Relaxed structures: In0.3125Ga0.6875As/Al0.4375Ga0.5625As0.9375Sb0.0625 on GaAs(001)

Each layer is strained to the substrate's lattice, and an alloy is one quasirandom cell.

A superlattice of the two layers (Al12As47Ga27In9Sb), relaxed in r2SCAN:
96
Lattice="7.9917 0 0 0 7.9917 0 0 0 34.9296" pbc="T T T"
In 0.031 4.01 0.766
Ga 3.96 4.037 0.795
In 0.038 7.977 0.756
In 3.96 7.97 0.792
As 5.907 4.092 2.246
As 6.007 7.903 2.336
As 2.077 4.001 2.374
As 1.988 0.009 2.464
Ga 2.014 2.021 3.843
In 5.984 2.024 3.799
Ga 2.005 5.982 3.825
Ga 5.984 5.977 3.773
As 4.021 5.992 5.221
As 7.965 5.977 5.213
As 0.08 2.01 5.328
As 3.92 2.001 5.344
Ga 4.003 4.033 6.681
Ga 7.985 4.028 6.687
Ga 4.002 7.955 6.679
Ga 7.984 7.955 6.685
As 2.002 4.096 8.047
As 5.976 0.001 8.134
As 5.989 3.998 8.115
As 2.011 7.89 8.065
Ga 2.017 5.98 9.547
In 2.02 2.01 9.565
Ga 5.97 2.015 9.563
Ga 5.977 5.982 9.553
As 0.015 5.993 10.905
As 7.893 1.991 11.024
As 3.983 5.913 10.994
As 4.09 2.093 11.12
In 0.009 4.033 12.587
Ga 3.999 4.044 12.581
In 0.011 7.947 12.596
In 3.996 7.958 12.59
As 2.096 3.998 14.14
As 5.903 4.115 14.087
As 2.007 0.006 14.246
As 5.996 7.874 14.195
Ga 2.029 2.026 15.616
In 5.982 2.027 15.608
Ga 2.02 5.973 15.605
Ga 5.975 5.965 15.651
As 0.014 5.967 17.025
As 0.102 2.018 17.108
As 3.985 5.989 17.072
As 3.911 2 17.153
Al 0.024 4.016 18.493
Ga 3.974 4.017 18.517
Al 0.024 7.966 18.453
Al 3.975 7.969 18.511
As 1.989 4.014 19.939
As 6.004 3.996 19.89
As 1.983 7.967 19.92
As 6.011 7.986 19.872
Al 1.985 1.992 21.311
Al 6.008 1.992 21.295
Ga 5.998 5.992 21.312
Ga 1.995 5.993 21.362
As 4 1.992 22.682
As 7.988 1.994 22.734
As 4.009 5.994 22.745
As 7.979 5.996 22.756
Ga 4.001 0.024 24.125
Ga 4 3.965 24.121
Al 7.99 0.005 24.16
Ga 7.989 3.993 24.157
As 2.015 0.02 25.548
As 5.978 0.019 25.553
As 2.015 3.971 25.551
As 5.977 3.972 25.556
Ga 2.077 5.993 26.92
Ga 5.909 5.993 26.922
Al 2.001 1.993 27.004
Ga 5.988 1.994 27.007
As 0 1.983 28.433
As 3.995 1.991 28.42
As 3.994 5.999 28.415
Sb 7.987 6.004 28.443
Al 4 0.003 29.846
Ga 4 3.993 29.826
Al 7.983 3.89 29.934
Al 7.983 0.102 29.984
As 2.047 0.032 31.319
As 5.94 0.024 31.344
As 2.026 3.961 31.277
As 5.961 3.968 31.301
Ga 2.019 5.973 32.666
Ga 5.964 5.972 32.716
Al 2.05 2.017 32.755
Al 5.935 2.017 32.773
As 0.021 5.989 34.037
As 0.005 2.002 34.067
As 3.963 5.91 34.148
As 3.984 2.101 34.238
